Relaxed structures from a DFT study of Zn on Ge's site at the 90° Shockley partial in Ge (Fd-3m)

They can include metastable forms and reference structures, such as a clean host or a free molecule. Learned potentials proposed many of the starting structures, and made any amorphous part.

The defect in the dipole's cell (Ge575Zn), relaxed in r2SCAN:
576
Lattice="19.6782 -19.7375 0.0104 21.9969 19.7375 -0.0297 0 0 16.0607" pbc="T T T"
Ge 20.502 -16.856 0.015
Ge 22.785 -16.02 0.014
Ge 15.728 -13.576 0.011
Ge 22.691 -13.561 0.009
Ge 18.047 -12.744 0.013
Ge 24.971 -12.695 0.006
Ge 11.007 -10.308 0.015
Ge 18.016 -10.273 0.009
Ge 24.94 -10.253 0.002
Ge 20.338 -9.452 0.007
Ge 20.37 -6.988 0.007
Ge 15.728 -6.161 0.002
Ge 22.694 -6.164 0.003
Ge 29.559 -6.205 0.013
Ge 8.613 -6.148 0.007
Ge 29.605 -3.766 0.018
Ge 36.295 -3.76 -0.005
Ge 15.831 -3.688 0.002
Ge 22.803 -3.701 0.003
Ge 3.831 -2.878 0.02
Ge 18.203 -2.878 0.002
Ge 25.135 -2.88 -0.006
Ge 18.523 -0.424 0.009
Ge 1.131 0.414 0.031
Ge 20.859 0.417 -0.01
Ge 35.509 2.797 -0.002
Ge 7.674 2.922 -0.005
Ge 21.156 2.87 0
Ge 14.36 3.025 0.015
Ge 30.643 3.546 0.023
Ge 23.505 3.697 0
Ge 37.814 3.691 -0.01
Ge 16.663 3.771 0.002
Ge 30.656 6.061 0.013
Ge 16.723 6.209 0.004
Ge 23.613 6.16 -0.003
Ge 32.999 6.92 -0.009
Ge 19.029 7.011 -0.003
Ge 25.956 6.967 0
Ge 25.985 9.438 -0.004
Ge 12.159 9.473 -0.015
Ge 19.048 9.46 0
Ge 14.459 10.27 0.02
Ge 21.352 10.284 -0.008
Ge 28.318 10.253 0.007
Ge 21.314 12.742 -0.01
Ge 28.292 12.735 -0.006
Ge 16.714 13.538 -0.013
Ge 23.621 13.564 -0.012
Ge 23.522 16.025 -0.012
Ge 18.888 16.837 -0.013
Ge 31.845 -2.875 0.09
Ge 3.496 -0.412 0.082
Ge 7.952 0.451 0.071
Ge 14.427 12.709 0.051
Ge 13.925 0.646 0.274
Zn 32.489 -0.58 0.677
Ge 11.604 0.655 1.304
Ge 34.735 -0.529 1.824
Ge 11.043 3.008 1.842
Ge 12.196 -6.087 1.943
Ge 12.233 -3.579 1.876
Ge 24.347 0.398 1.939
Ge 8.719 7.075 1.938
Ge 17.039 -16.858 2.02
Ge 19.335 -16.019 2.024
Ge 19.23 -13.56 2.017
Ge 26.125 -13.52 1.998
Ge 14.5 -12.804 2.018
Ge 21.533 -12.734 2.014
Ge 14.499 -10.305 2.01
Ge 21.497 -10.276 2.011
Ge 28.379 -10.236 1.981
Ge 16.836 -9.467 2.018
Ge 30.694 -9.477 2.002
Ge 9.839 -9.445 2.023
Ge 23.801 -9.441 2.011
Ge 30.688 -7.05 2.005
Ge 16.871 -6.985 2.021
Ge 23.827 -6.989 2.01
Ge 9.844 -6.933 2.01
Ge 19.215 -6.171 2.017
Ge 26.136 -6.171 2.001
Ge 5.035 -3.69 2.034
Ge 19.324 -3.701 2.02
Ge 26.227 -3.718 2.007
Ge 21.673 -2.876 2.009
Ge 28.535 -2.917 2.029
Ge 35.212 -2.927 2.022
Ge 7.357 -2.828 2.042
Ge 14.675 -2.815 1.987
Ge 28.858 -0.456 1.982
Ge 21.971 -0.42 1.99
Ge 17.491 0.425 2.038
Ge 39.364 0.415 1.987
Ge 4.266 2.889 2.015
Ge 17.72 2.885 2.013
Ge 24.664 2.853 1.993
Ge 34.169 3.505 2.002
Ge 27.062 3.632 1.987
Ge 20.043 3.706 2.009
Ge 6.511 3.773 1.98
Ge 13.273 3.903 1.995
Ge 34.159 6.033 1.995
Ge 27.133 6.116 1.995
Ge 20.148 6.164 2.004
Ge 13.3 6.312 2.008
Ge 29.496 6.906 2.032
Ge 15.61 7.043 2.012
Ge 22.469 6.993 2.003
Ge 29.509 9.415 2.011
Ge 15.611 9.474 2.021
Ge 22.501 9.456 2.002
Ge 17.905 10.291 2.005
Ge 24.823 10.276 2
Ge 17.86 12.736 2.002
Ge 24.796 12.745 1.999
Ge 20.152 13.559 1.999
Ge 27.117 13.577 2.001
Ge 20.047 16.011 1.993
Ge 22.33 16.848 1.992
Ge 22.015 19.311 2
Ge 32.966 -6.213 2.078
Ge 32.92 -3.763 2.095
Ge 15.177 -0.381 2.084
Ge 4.672 0.436 2.088
Ge 31.727 2.691 2.098
Ge 7.085 -0.355 2.196
Ge 31.177 0.242 2.492
Ge 11.742 -0.354 3.606
Ge 35.825 0.362 3.848
Ge 11.129 -2.764 3.91
Ge 27.666 0.361 3.942
Ge 9.888 3.858 3.863
Ge 9.873 6.284 3.923
Ge 20.511 -16.851 4.031
Ge 22.791 -16.01 4.032
Ge 15.729 -13.583 4.021
Ge 22.689 -13.557 4.023
Ge 18.047 -12.75 4.023
Ge 24.977 -12.725 4.017
Ge 11.005 -10.312 4.026
Ge 18.019 -10.283 4.021
Ge 24.937 -10.28 4.014
Ge 20.339 -9.46 4.019
Ge 27.231 -9.459 3.997
Ge 13.332 -9.435 4.008
Ge 20.371 -6.998 4.018
Ge 27.233 -7.03 4.007
Ge 13.349 -6.928 3.985
Ge 29.543 -6.292 4.01
Ge 22.69 -6.168 4.016
Ge 8.683 -6.061 4.028
Ge 15.71 -6.132 4.026
Ge 29.563 -3.882 4.021
Ge 36.319 -3.765 4.028
Ge 22.793 -3.711 4.014
Ge 15.786 -3.648 4.034
Ge 8.67 -3.536 4.022
Ge 3.802 -2.887 4.03
Ge 18.18 -2.863 4.029
Ge 25.113 -2.889 4.009
Ge 3.476 -0.422 4.035
Ge 25.349 -0.434 3.99
Ge 38.21 -0.432 3.964
Ge 1.149 0.423 4.012
Ge 20.873 0.415 4.032
Ge 28.169 2.794 4.033
Ge 35.498 2.822 3.988
Ge 14.296 2.914 3.979
Ge 21.167 2.871 4.012
Ge 7.622 3.02 4.014
Ge 16.608 3.716 4.015
Ge 23.517 3.695 3.999
Ge 37.814 3.687 3.992
Ge 16.701 6.172 4.016
Ge 23.624 6.163 4.004
Ge 32.996 6.914 4.007
Ge 19.011 6.988 4.009
Ge 25.97 6.974 3.998
Ge 12.162 7.078 4.013
Ge 19.037 9.441 4.007
Ge 12.153 9.501 4.018
Ge 26.003 9.455 4.001
Ge 14.462 10.267 4.029
Ge 21.342 10.271 4.009
Ge 28.342 10.287 4.008
Ge 14.438 12.698 4.05
Ge 21.306 12.729 4.006
Ge 28.339 12.787 4.002
Ge 16.719 13.533 4.024
Ge 23.61 13.553 4.003
Ge 23.503 16.011 3.999
Ge 18.894 16.847 4
Ge 18.5 -0.408 4.085
Ge 14.035 0.449 4.063
Ge 30.615 3.54 4.121
Ge 30.647 6.059 4.072
Ge 31.792 -2.976 4.166
Ge 8.051 0.631 4.297
Ge 31.196 -0.639 4.798
Ge 10.361 0.643 5.34
Ge 28.881 -0.646 5.789
Ge 10.925 2.985 5.871
Ge 17.021 -16.865 6.035
Ge 19.323 -16.029 6.039
Ge 19.223 -13.568 6.035
Ge 26.123 -13.507 6.039
Ge 14.55 -12.746 6.027
Ge 21.527 -12.743 6.033
Ge 14.524 -10.267 6.014
Ge 21.489 -10.285 6.03
Ge 28.384 -10.251 6
Ge 9.836 -9.45 6.034
Ge 23.792 -9.458 6.022
Ge 30.685 -9.453 6.034
Ge 16.856 -9.449 6.026
Ge 16.886 -6.978 6.023
Ge 23.81 -7.011 6.024
Ge 30.679 -7.029 6.039
Ge 9.843 -6.943 6.032
Ge 19.227 -6.167 6.024
Ge 26.114 -6.207 6.017
Ge 12.19 -6.094 6.009
Ge 26.17 -3.772 6.022
Ge 5.017 -3.711 6.027
Ge 19.335 -3.705 6.025
Ge 12.219 -3.588 5.984
Ge 28.469 -3.028 6.009
Ge 21.681 -2.875 6.023
Ge 35.174 -2.92 6.024
Ge 7.319 -2.823 6.019
Ge 21.978 -0.422 6.034
Ge 34.91 -0.447 5.951
Ge 24.31 0.42 6.015
Ge 39.379 0.411 5.959
Ge 4.271 2.901 6.029
Ge 17.706 2.877 6.025
Ge 24.634 2.872 6.019
Ge 13.235 3.748 5.996
Ge 20.038 3.699 6.016
Ge 27.009 3.677 6.014
Ge 34.315 3.66 6.024
Ge 6.521 3.794 6.043
Ge 27.111 6.149 6.017
Ge 34.227 6.136 6.014
Ge 13.269 6.196 6.004
Ge 20.144 6.161 6.017
Ge 15.575 7 6.022
Ge 22.47 6.982 6.013
Ge 29.466 6.952 6.043
Ge 8.732 7.052 5.957
Ge 15.592 9.445 6.033
Ge 22.5 9.446 6.013
Ge 29.498 9.444 6.024
Ge 17.898 10.252 6.018
Ge 24.823 10.263 6.011
Ge 17.869 12.694 6.013
Ge 24.791 12.731 6.007
Ge 20.151 13.556 6.013
Ge 27.109 13.559 6.007
Ge 20.056 16.014 6.007
Ge 22.34 16.849 6.009
Ge 22.056 19.319 5.994
Ge 32.979 -6.255 6.075
Ge 32.949 -3.83 6.123
Ge 14.63 -2.814 6.067
Ge 6.806 -0.383 6.127
Ge 4.504 0.432 6.067
Ge 17.32 0.431 6.095
Ge 31.989 2.793 6.128
Ge 14.894 -0.345 6.202
Ge 32.632 0.387 6.454
Ge 10.229 -0.387 7.619
Ge 10.853 -2.802 7.917
Ge 27.912 0.345 7.867
Ge 36.041 0.371 7.934
Ge 9.891 3.845 7.91
Ge 20.508 -16.855 8.047
Ge 22.788 -16.017 8.045
Ge 15.732 -13.569 8.042
Ge 22.695 -13.558 8.04
Ge 18.05 -12.739 8.044
Ge 24.974 -12.69 8.037
Ge 11.006 -10.301 8.045
Ge 18.018 -10.271 8.039
Ge 24.946 -10.247 8.033
Ge 13.342 -9.457 8.024
Ge 20.339 -9.45 8.037
Ge 27.248 -9.429 8.008
Ge 13.374 -6.967 8.001
Ge 20.369 -6.987 8.038
Ge 27.267 -6.988 8.023
Ge 15.727 -6.159 8.032
Ge 22.693 -6.163 8.033
Ge 29.576 -6.187 8.044
Ge 8.613 -6.146 8.037
Ge 36.322 -3.791 8.01
Ge 8.529 -3.668 8.028
Ge 15.829 -3.688 8.034
Ge 22.797 -3.701 8.036
Ge 18.201 -2.877 8.033
Ge 25.127 -2.878 8.026
Ge 18.519 -0.424 8.04
Ge 25.498 -0.43 7.966
Ge 38.349 -0.435 7.991
Ge 20.852 0.419 8.022
Ge 28.203 2.811 7.986
Ge 35.522 2.812 8.035
Ge 7.674 2.92 8.025
Ge 21.151 2.871 8.03
Ge 14.36 3.024 8.044
Ge 23.499 3.699 8.027
Ge 37.825 3.701 8.026
Ge 16.662 3.771 8.03
Ge 30.646 6.084 8.038
Ge 16.722 6.21 8.031
Ge 23.61 6.162 8.027
Ge 9.866 6.268 7.965
Ge 32.996 6.93 8.018
Ge 12.165 7.043 8.006
Ge 19.03 7.008 8.027
Ge 25.952 6.969 8.027
Ge 25.983 9.44 8.025
Ge 12.159 9.466 8.013
Ge 19.049 9.456 8.029
Ge 14.459 10.261 8.045
Ge 21.354 10.281 8.021
Ge 28.316 10.258 8.032
Ge 21.317 12.739 8.02
Ge 28.29 12.737 8.022
Ge 16.723 13.51 8.012
Ge 23.623 13.561 8.018
Ge 23.524 16.022 8.018
Ge 18.897 16.834 8.014
Ge 29.609 -3.74 8.052
Ge 3.831 -2.88 8.051
Ge 3.506 -0.414 8.115
Ge 1.147 0.417 8.066
Ge 7.951 0.45 8.101
Ge 30.619 3.58 8.058
Ge 14.433 12.695 8.075
Ge 31.923 -2.976 8.17
Ge 13.926 0.645 8.303
Ge 32.499 -0.638 8.722
Ge 11.605 0.653 9.334
Ge 34.805 -0.633 9.773
Ge 12.232 -3.577 9.907
Ge 11.044 3.006 9.871
Ge 19.232 -13.558 10.048
Ge 26.124 -13.524 10.029
Ge 14.501 -12.8 10.048
Ge 21.535 -12.732 10.045
Ge 14.499 -10.302 10.04
Ge 21.499 -10.273 10.041
Ge 28.376 -10.244 10.011
Ge 16.836 -9.465 10.049
Ge 30.69 -9.489 10.029
Ge 23.802 -9.438 10.042
Ge 30.681 -7.069 10.036
Ge 23.83 -6.985 10.04
Ge 9.843 -6.93 10.041
Ge 19.214 -6.17 10.047
Ge 26.14 -6.167 10.031
Ge 12.196 -6.084 9.974
Ge 26.231 -3.713 10.033
Ge 35.224 -3.025 10.041
Ge 21.668 -2.875 10.04
Ge 14.675 -2.814 10.019
Ge 21.959 -0.419 10.025
Ge 28.797 -0.45 9.987
Ge 24.329 0.406 9.976
Ge 39.381 0.417 10.017
Ge 4.267 2.887 10.046
Ge 17.719 2.886 10.044
Ge 24.655 2.86 10.023
Ge 34.169 3.521 10.03
Ge 27.049 3.643 10.019
Ge 20.042 3.706 10.041
Ge 6.511 3.771 10.01
Ge 13.273 3.901 10.026
Ge 34.157 6.045 10.022
Ge 27.127 6.125 10.025
Ge 20.147 6.165 10.036
Ge 13.301 6.309 10.038
Ge 15.611 7.039 10.041
Ge 22.468 6.992 10.034
Ge 8.717 7.07 9.968
Ge 29.505 9.427 10.038
Ge 15.613 9.469 10.049
Ge 22.501 9.455 10.033
Ge 17.907 10.283 10.035
Ge 24.823 10.275 10.031
Ge 17.866 12.728 10.034
Ge 24.796 12.743 10.03
Ge 20.155 13.556 10.029
Ge 27.118 13.575 10.031
Ge 20.05 16.007 10.024
Ge 22.332 16.845 10.023
Ge 22.027 19.309 10.03
Ge 17.046 -16.857 10.053
Ge 19.34 -16.017 10.055
Ge 9.837 -9.441 10.054
Ge 16.871 -6.984 10.051
Ge 32.971 -6.277 10.12
Ge 5.035 -3.692 10.065
Ge 19.321 -3.701 10.052
Ge 28.544 -2.912 10.068
Ge 7.357 -2.829 10.073
Ge 15.177 -0.381 10.116
Ge 4.676 0.435 10.12
Ge 17.49 0.427 10.071
Ge 31.703 2.761 10.132
Ge 29.487 6.925 10.059
Ge 32.953 -3.854 10.179
Ge 7.088 -0.356 10.228
Ge 31.09 0.35 10.428
Ge 11.741 -0.354 11.637
Ge 11.128 -2.764 11.941
Ge 35.782 0.345 11.869
Ge 9.889 3.856 11.893
Ge 24.977 -12.726 12.046
Ge 24.937 -10.281 12.044
Ge 20.338 -9.461 12.049
Ge 27.23 -9.461 12.026
Ge 13.332 -9.434 12.038
Ge 20.372 -6.997 12.048
Ge 27.232 -7.032 12.037
Ge 13.349 -6.927 12.016
Ge 29.542 -6.297 12.039
Ge 22.691 -6.166 12.045
Ge 22.796 -3.707 12.041
Ge 25.117 -2.884 12.036
Ge 25.354 -0.426 12.017
Ge 38.189 -0.437 11.965
Ge 1.151 0.422 12.043
Ge 27.672 0.373 11.979
Ge 35.484 2.814 12.012
Ge 14.296 2.915 12.011
Ge 21.166 2.872 12.045
Ge 7.622 3.018 12.044
Ge 16.608 3.717 12.048
Ge 23.516 3.696 12.035
Ge 37.806 3.679 12.019
Ge 16.701 6.173 12.049
Ge 23.623 6.164 12.037
Ge 9.873 6.281 11.952
Ge 32.995 6.916 12.04
Ge 19.011 6.988 12.042
Ge 25.969 6.975 12.033
Ge 12.162 7.075 12.043
Ge 19.037 9.441 12.041
Ge 12.153 9.496 12.048
Ge 26.003 9.456 12.034
Ge 21.342 10.271 12.041
Ge 28.342 10.288 12.042
Ge 21.305 12.729 12.039
Ge 28.339 12.787 12.035
Ge 23.61 13.552 12.035
Ge 23.503 16.01 12.031
Ge 18.898 16.846 12.03
Ge 20.513 -16.852 12.061
Ge 22.792 -16.01 12.061
Ge 15.724 -13.588 12.051
Ge 22.689 -13.558 12.053
Ge 18.044 -12.753 12.053
Ge 11.005 -10.31 12.056
Ge 18.017 -10.285 12.051
Ge 8.682 -6.061 12.06
Ge 15.71 -6.132 12.057
Ge 29.571 -3.889 12.053
Ge 36.326 -3.771 12.082
Ge 15.785 -3.647 12.065
Ge 8.67 -3.537 12.054
Ge 3.803 -2.889 12.062
Ge 18.179 -2.862 12.061
Ge 3.478 -0.424 12.068
Ge 18.499 -0.407 12.119
Ge 20.872 0.416 12.07
Ge 14.034 0.45 12.095
Ge 28.165 2.811 12.061
Ge 30.638 6.085 12.097
Ge 14.467 10.249 12.065
Ge 14.447 12.674 12.096
Ge 16.721 13.525 12.052
Ge 31.806 -2.999 12.197
Ge 30.601 3.586 12.161
Ge 8.051 0.629 12.329
Ge 31.273 -0.632 12.719
Ge 10.361 0.643 13.372
Ge 28.945 -0.646 13.782
Ge 10.926 2.986 13.902
Ge 14.521 -10.271 14.044
Ge 28.383 -10.251 14.029
Ge 26.114 -6.203 14.044
Ge 12.19 -6.094 14.039
Ge 26.178 -3.765 14.045
Ge 12.219 -3.588 14.015
Ge 28.48 -3.024 14.038
Ge 7.319 -2.823 14.05
Ge 34.878 -0.443 13.977
Ge 39.348 0.405 13.979
Ge 13.235 3.75 14.028
Ge 20.039 3.699 14.05
Ge 34.221 6.122 14.044
Ge 13.269 6.198 14.036
Ge 20.145 6.162 14.049
Ge 22.47 6.983 14.046
Ge 8.732 7.051 13.986
Ge 22.5 9.447 14.046
Ge 24.823 10.263 14.044
Ge 24.79 12.731 14.04
Ge 20.148 13.559 14.044
Ge 27.109 13.558 14.041
Ge 20.052 16.017 14.044
Ge 22.339 16.85 14.04
Ge 22.037 19.317 14.015
Ge 17.014 -16.869 14.062
Ge 19.318 -16.033 14.065
Ge 19.219 -13.571 14.064
Ge 26.122 -13.507 14.068
Ge 14.544 -12.754 14.057
Ge 21.524 -12.745 14.062
Ge 21.487 -10.286 14.059
Ge 9.837 -9.453 14.067
Ge 16.854 -9.452 14.056
Ge 23.791 -9.458 14.051
Ge 30.685 -9.455 14.062
Ge 16.886 -6.979 14.053
Ge 23.81 -7.009 14.053
Ge 30.677 -7.029 14.071
Ge 9.843 -6.944 14.064
Ge 32.98 -6.258 14.107
Ge 19.227 -6.168 14.054
Ge 5.017 -3.712 14.059
Ge 19.338 -3.705 14.054
Ge 21.685 -2.875 14.053
Ge 35.149 -2.914 14.056
Ge 14.63 -2.814 14.098
Ge 21.991 -0.422 14.067
Ge 4.503 0.432 14.098
Ge 17.319 0.432 14.128
Ge 24.33 0.416 14.053
Ge 31.968 2.759 14.119
Ge 4.27 2.901 14.059
Ge 17.707 2.878 14.058
Ge 24.64 2.87 14.053
Ge 34.294 3.639 14.053
Ge 27.015 3.674 14.054
Ge 6.521 3.794 14.072
Ge 27.114 6.147 14.051
Ge 29.47 6.949 14.084
Ge 15.576 6.999 14.058
Ge 15.595 9.442 14.073
Ge 29.499 9.441 14.059
Ge 17.897 10.258 14.051
Ge 17.863 12.703 14.053
Ge 32.919 -3.832 14.185
Ge 6.805 -0.383 14.16
Ge 14.893 -0.344 14.233
Ge 32.598 0.351 14.484
Ge 10.23 -0.387 15.651
Ge 10.853 -2.802 15.948
Ge 27.98 0.326 15.898
Ge 9.891 3.847 15.941
Ge 27.241 -9.437 16.037
Ge 13.375 -6.969 16.031
Ge 25.543 -0.436 15.996
Ge 38.323 -0.436 16.019
Ge 36.008 0.353 15.99
Ge 28.223 2.798 16.017
Ge 9.865 6.272 15.996
Ge 12.164 7.046 16.038
Ge 13.342 -9.461 16.054
Ge 27.255 -6.999 16.052
Ge 8.53 -3.668 16.058
